Relaxed surfaces of YNiZnSi2 (I-4m2)

Miller indices refer to the conventional cell with roughly a = 4.0 Å, c = 10.0 Å. A slab's termination, or an adsorbate's site, needn't be the most stable one. Unless it was free, the lattice is the bulk crystal's, which may come from another functional.

A (112) slab (6 Ni, 12 Si, 6 Y and 6 Zn atoms), relaxed in PBEsol:
30
Lattice="5.5283 0 0 0 5.7308 0 0 0 28.5397" pbc="T T F"
Si 0.08 3.317 7.671
Zn 3.951 1.562 7.92
Y 2.75 4.402 8.263
Ni 1.383 1.586 8.383
Si 5.468 5.485 8.598
Si 2.86 2.028 10.064
Zn 1.341 0.224 10.547
Ni 4.187 0.194 10.667
Y 0.008 3.104 10.668
Si 2.752 4.112 11.191
Si 0.041 0.696 12.484
Y 2.778 1.73 13.056
Ni 1.402 4.596 13.089
Zn 4.153 4.607 13.054
Si 0.016 2.758 13.616
Si 2.78 5.102 14.924
Y 0.014 0.399 15.483
Zn 1.389 3.252 15.485
Ni 4.166 3.264 15.45
Si 2.805 1.433 16.056
Si 5.516 3.748 17.348
Ni 1.423 1.935 17.872
Y 2.772 4.756 17.872
Zn 4.106 1.905 17.993
Si 0.096 0.102 18.476
Si 2.704 2.375 19.942
Ni 4.147 0.543 20.157
Y 5.514 3.458 20.276
Zn 1.187 0.567 20.62
Si 2.844 4.543 20.868

A (103) slab (6 Ni, 12 Si, 6 Y and 6 Zn atoms), relaxed in PBEsol with the first 10 atoms held:
30
Lattice="3.9091 0 0 -1.9545 7.7191 0 0 0 29.2827" pbc="T T F"
Ni 0 3.413 12.735
Si 0 1.059 12.991
Y 0 6.53 13.37
Si 1.955 4.281 13.749
Zn 1.955 1.928 14.006
Ni 0 0.443 15.277
Si 1.955 5.809 15.533
Y 0 3.56 15.912
Si 1.955 1.312 16.292
Zn 0 6.678 16.548
Ni 1.955 1.582 8.036
Si 0.001 6.937 7.978
Si 0.001 2.673 8.39
Y 1.955 4.863 8.38
Zn 0.001 0.244 8.816
Ni 0 6.32 10.316
Si 0 3.972 10.411
Y 1.955 1.751 10.798
Si 1.954 7.258 11.17
Zn 1.955 4.879 11.463
Ni 1.954 5.184 17.817
Si 1.954 2.837 18.091
Y 0 0.563 18.405
Si 0 6.032 18.834
Zn 0 3.633 19.166
Ni 1.954 2.251 20.394
Si -0.001 7.536 20.673
Y 1.954 5.295 20.925
Zn 0 0.919 21.388
Si 0 3.253 21.54

A (114) slab (12 Ni, 24 Si, 12 Y and 12 Zn atoms), relaxed in PBEsol with the first 22 atoms held:
60
Lattice="7.9627 0 0 -3.8381 10.369 0 0 0 26.4494" pbc="T T F"
Y 2.205 3.764 11.366
Y 0.286 8.948 11.366
Si 3.905 1.446 12.236
Si 1.986 6.63 12.236
Ni 6.187 0.816 12.296
Zn 5.227 3.409 12.296
Ni 4.268 6.001 12.296
Zn 3.308 8.593 12.296
Si -0.454 2.779 12.355
Si -2.373 7.964 12.355
Y 1.246 0.461 13.225
Y -0.673 5.646 13.225
Si 1.027 3.327 14.094
Si -0.892 8.512 14.094
Zn 4.268 0.106 14.154
Ni 3.308 2.698 14.154
Si 4.63 4.661 14.214
Zn 2.349 5.291 14.154
Ni 1.389 7.883 14.154
Si 2.711 9.846 14.214
Y 6.33 2.343 15.083
Y 4.411 7.528 15.083
Y 0.132 0.095 7.873
Zn -0.684 10.173 8.335
Si -0.294 2.826 8.473
Si -2.145 8.238 8.523
Si 1.608 9.348 8.478
Si 3.463 4.08 8.559
Ni 2.031 2.251 8.729
Zn 1.177 4.678 8.651
Ni 0.085 7.684 8.891
Y 5.113 1.888 9.526
Y 3.2 7.068 9.488
Si 4.89 4.743 10.298
Zn -1.781 6.733 10.347
Si 2.438 0.818 10.445
Ni -0.802 4.11 10.433
Si 2.902 9.952 10.376
Zn 0.17 1.55 10.476
Si 0.513 6.072 10.457
Ni -2.801 9.333 10.554
Ni 0.443 4.64 15.889
Si -3.721 10.337 15.919
Zn -0.622 7.165 15.974
Ni -1.466 9.764 16.019
Si -1.819 5.078 16.124
Si 1.735 6.607 16.066
Si 3.655 1.397 16.164
Zn 1.342 2.032 16.186
Y 3.378 4.239 16.867
Y 1.459 9.406 16.949
Ni 7.304 1.208 17.598
Si -0.112 3.373 17.692
Ni 5.411 6.602 17.695
Si 5.235 2.007 17.882
Zn 4.449 8.97 17.87
Si 3.111 6.935 17.987
Si -1.137 8.462 17.977
Y 0.327 6.098 18.518
Zn 5.744 4.356 18.658

A (110) slab (12 Ni, 24 Si, 12 Y and 12 Zn atoms), relaxed in PBEsol:
60
Lattice="5.5283 0 0 0 10.0403 0 0 0 31.8849" pbc="T T F"
Si 0.083 3.864 7.773
Y 2.764 5.02 7.801
Si 5.445 6.176 7.773
Zn 3.917 2.375 8.719
Zn 1.611 7.666 8.719
Ni 1.415 2.629 9.153
Ni 4.113 7.411 9.153
Si 5.456 1.201 10.212
Si 0.072 8.839 10.212
Y 2.764 0 10.384
Si 2.859 3.826 10.464
Y 0 5.02 10.527
Si 2.67 6.214 10.464
Zn 1.325 2.472 11.729
Zn 4.203 7.568 11.729
Ni 4.194 2.497 11.848
Ni 1.334 7.544 11.848
Y 0 0 13.124
Si 2.746 1.177 13.136
Si 2.783 8.864 13.136
Si 0.031 3.838 13.212
Y 2.764 5.02 13.215
Si 5.497 6.202 13.212
Ni 1.408 2.509 14.582
Zn 4.123 2.507 14.55
Zn 1.405 7.534 14.55
Ni 4.12 7.532 14.582
Y 2.764 0 15.915
Si 0.005 1.171 15.912
Si 5.523 8.869 15.912
Si 2.769 3.849 15.973
Y 0 5.02 15.97
Si 2.759 6.191 15.973
Zn 1.359 2.514 17.334
Ni 4.173 2.512 17.302
Ni 1.356 7.529 17.302
Zn 4.17 7.527 17.334
Y 0 0 18.67
Si 2.795 1.182 18.672
Si 5.51 3.844 18.749
Si 0.019 6.197 18.749
Si 2.733 8.859 18.672
Y 2.764 5.02 18.761
Ni 1.43 2.523 20.036
Ni 4.098 7.517 20.036
Zn 4.089 2.548 20.155
Zn 1.439 7.492 20.155
Y 2.764 0 21.358
Si 0.094 1.194 21.42
Si 5.434 8.847 21.42
Y 0 5.02 21.501
Si 2.692 3.819 21.673
Si 2.836 6.222 21.673
Ni 4.179 2.391 22.732
Ni 1.349 7.649 22.732
Zn 1.153 2.645 23.165
Zn 4.375 7.395 23.165
Y 0 0 24.084
Si 2.847 1.156 24.112
Si 2.681 8.884 24.112
